Relaxed point defects in Ag2CdSnTe2Se2 (Fmm2)

Each is one defect in a periodic cell, named by the atoms that it adds and removes. Nearby atoms may have rearranged, and its site needn't be the most stable one. Unless it was free, the lattice is the bulk crystal's, which may come from another functional.

Cd in place of one Ag atom (Ag23Cd13Se24Sn12Te24, charge +1), relaxed in r2SCAN+rVV10:
96
Lattice="0 -13.3759 6.2887 8.6515 0 -12.5774 8.6515 0 12.5774" pbc="T T T"
Cd 8.59 -0.005 -9.676
Sn 8.649 -4.446 -9.633
Te 8.634 -6.657 -7.978
Te 8.665 -2.243 -7.974
Ag 6.493 -2.233 -6.271
Ag 10.822 -2.246 -6.255
Se 6.571 -8.908 -4.894
Se 10.737 -8.936 -4.857
Se 6.389 -4.456 -4.881
Se 10.906 -4.49 -4.899
Se 6.587 -0.004 -4.886
Se 10.723 -0.014 -4.885
Cd 8.654 -4.463 -3.426
Cd 4.333 -0.064 -3.437
Cd 12.978 -0.007 -3.415
Sn 8.609 -8.944 -3.316
Sn 4.32 -4.47 -3.333
Sn 12.976 -4.46 -3.346
Sn 8.658 -0.015 -3.331
Te 8.655 -11.146 -1.668
Te 4.33 -6.68 -1.684
Te 8.665 -6.714 -1.702
Te 12.965 -6.667 -1.69
Te 4.339 -2.256 -1.681
Te 8.665 -2.233 -1.693
Te 12.97 -2.248 -1.702
Ag 6.48 -11.151 0.03
Ag 10.818 -11.157 0.039
Ag 2.161 -6.659 0.02
Ag 6.501 -6.696 0.019
Ag 10.809 -6.693 0.028
Ag 15.132 -6.687 0.018
Ag 2.161 -2.204 0.003
Ag 6.512 -2.241 0.015
Ag 10.82 -2.235 0.022
Ag 15.12 -2.237 0.011
Se 2.246 -8.913 1.386
Se 6.387 -8.925 1.412
Se 10.907 -8.923 1.401
Se 15.04 -8.919 1.401
Se 6.588 -4.467 1.4
Se 10.718 -4.464 1.4
Se 15.23 -4.459 1.397
Se 2.074 -4.43 1.403
Se 6.408 -0.013 1.398
Se 10.907 -0.006 1.398
Se 15.027 -0.016 1.403
Sn 4.31 -8.864 2.934
Cd 8.658 -8.917 2.877
Cd 12.972 -4.462 2.868
Cd 4.334 -4.443 2.864
Cd 8.67 -0.005 2.882
Sn 12.972 -8.914 2.957
Sn 8.656 -4.463 2.956
Sn 12.96 -0.01 2.965
Te 8.662 -11.167 4.589
Te 4.424 -11.133 4.558
Te 12.969 -11.138 4.589
Te 4.33 -6.68 4.608
Te 8.655 -6.679 4.596
Te 12.969 -6.698 4.596
Te 4.313 -2.198 4.589
Te 8.65 -2.246 4.599
Te 12.982 -2.228 4.6
Cd 2.163 -11.144 6.219
Ag 10.815 -11.152 6.311
Ag 2.153 -6.72 6.288
Ag 6.5 -6.675 6.305
Ag 10.813 -6.693 6.31
Ag 15.12 -6.677 6.306
Ag 6.482 -2.224 6.301
Ag 10.818 -2.238 6.301
Ag 6.55 -11.151 6.353
Ag 15.084 -11.147 6.354
Se 2.24 -13.357 7.715
Se 6.599 -8.904 7.687
Se 10.724 -8.923 7.689
Se 6.394 -4.451 7.684
Se 10.906 -4.461 7.689
Cd 4.39 -8.906 9.191
Sn 8.667 -8.913 9.25
Cd 12.963 -8.92 9.171
Cd 8.651 -4.474 9.152
Sn 8.666 -0.049 9.226
Sn 4.368 -13.346 9.258
Te 12.984 -11.164 10.887
Te 4.326 -11.144 10.906
Te 8.647 -11.135 10.883
Te 8.648 -6.699 10.892
Te 8.641 -2.235 10.896
Ag 6.498 -11.147 12.604
Ag 10.815 -11.148 12.586
Se 6.594 -13.373 13.985
Se 10.732 -13.374 13.974
Cd 8.648 -8.852 15.421
Te 8.554 -11.151 17.135

Ag in place of one Cd atom (Ag25Cd11Se24Sn12Te24, charge -1), loosely relaxed in r2SCAN+rVV10:
96
Lattice="0 -13.3759 6.2887 8.6515 0 -12.5774 8.6515 0 12.5774" pbc="T T T"
Ag 8.648 -0.002 -9.73
Sn 8.65 -4.413 -9.566
Te 8.648 -6.684 -7.981
Te 8.655 -2.173 -8.015
Ag 6.496 -6.691 -6.251
Ag 10.806 -6.695 -6.258
Ag 6.531 -2.231 -6.286
Ag 10.778 -2.239 -6.286
Se 6.593 -8.918 -4.867
Se 10.712 -8.917 -4.864
Se 6.393 -4.451 -4.885
Se 10.908 -4.458 -4.888
Se 10.727 -0.002 -4.891
Cd 8.651 -4.462 -3.416
Sn 8.651 0 -3.351
Sn 8.652 -8.965 -3.281
Sn 12.97 -4.455 -3.332
Sn 4.334 -4.45 -3.331
Te 8.65 -11.202 -1.73
Te 4.315 -6.67 -1.69
Te 8.654 -6.686 -1.691
Te 12.987 -6.673 -1.687
Te 4.307 -2.235 -1.69
Te 8.648 -2.214 -1.7
Te 12.994 -2.238 -1.691
Ag 6.526 -11.129 -0.003
Ag 10.781 -11.147 -0.009
Ag 2.159 -6.673 0.039
Ag 6.486 -6.682 0.018
Ag 10.817 -6.687 0.023
Ag 15.146 -6.675 0.04
Ag 6.48 -2.224 0.012
Ag 10.816 -2.229 0.015
Ag 15.137 -2.204 0.047
Ag 2.16 -2.202 0.055
Se 6.576 -13.37 1.395
Se 2.255 -8.916 1.407
Se 6.392 -8.915 1.402
Se 10.911 -8.925 1.395
Se 15.048 -8.917 1.41
Se 6.574 -4.451 1.407
Se 10.727 -4.456 1.411
Se 2.055 -4.449 1.422
Se 15.245 -4.449 1.421
Se 10.89 0.001 1.404
Cd 4.331 -13.371 2.875
Cd 12.975 -13.371 2.874
Cd 8.655 -8.916 2.863
Cd 4.313 -4.441 2.886
Cd 12.988 -4.443 2.888
Sn 4.329 -8.914 2.956
Sn 12.973 -8.915 2.955
Sn 8.65 -4.45 2.952
Te 8.656 -11.154 4.593
Te 4.309 -11.128 4.595
Te 12.994 -11.128 4.595
Te 4.32 -6.691 4.602
Te 8.654 -6.673 4.593
Te 12.989 -6.694 4.602
Te 4.317 -2.197 4.594
Te 8.657 -2.234 4.599
Te 12.988 -2.2 4.596
Ag 15.139 -11.155 6.336
Ag 2.164 -11.149 6.332
Ag 6.483 -11.143 6.304
Ag 10.823 -11.142 6.307
Ag 6.489 -6.677 6.312
Ag 10.82 -6.679 6.313
Ag 6.479 -2.22 6.301
Ag 10.828 -2.216 6.302
Se 2.242 -13.365 7.704
Se 6.413 -13.373 7.693
Se 15.06 -13.371 7.707
Se 6.581 -8.913 7.695
Se 10.727 -8.913 7.699
Se 6.397 -4.448 7.7
Se 10.908 -4.446 7.697
Sn 4.297 -13.373 9.2
Cd 8.651 -13.37 9.162
Sn 13.004 -13.373 9.204
Cd 4.32 -8.923 9.174
Sn 8.653 -8.91 9.247
Cd 12.989 -8.923 9.176
Cd 8.654 -4.437 9.175
Te 4.326 -11.165 10.883
Te 12.984 -11.167 10.885
Te 8.653 -11.129 10.885
Te 8.654 -6.688 10.889
Te 8.651 -2.212 10.899
Ag 6.484 -11.143 12.593
Ag 10.824 -11.145 12.594
Se 6.588 -13.371 13.985
Se 10.716 -13.371 13.989
Cd 8.652 -8.916 15.465
Sn 8.652 -13.369 15.552
Te 8.653 -11.146 17.185
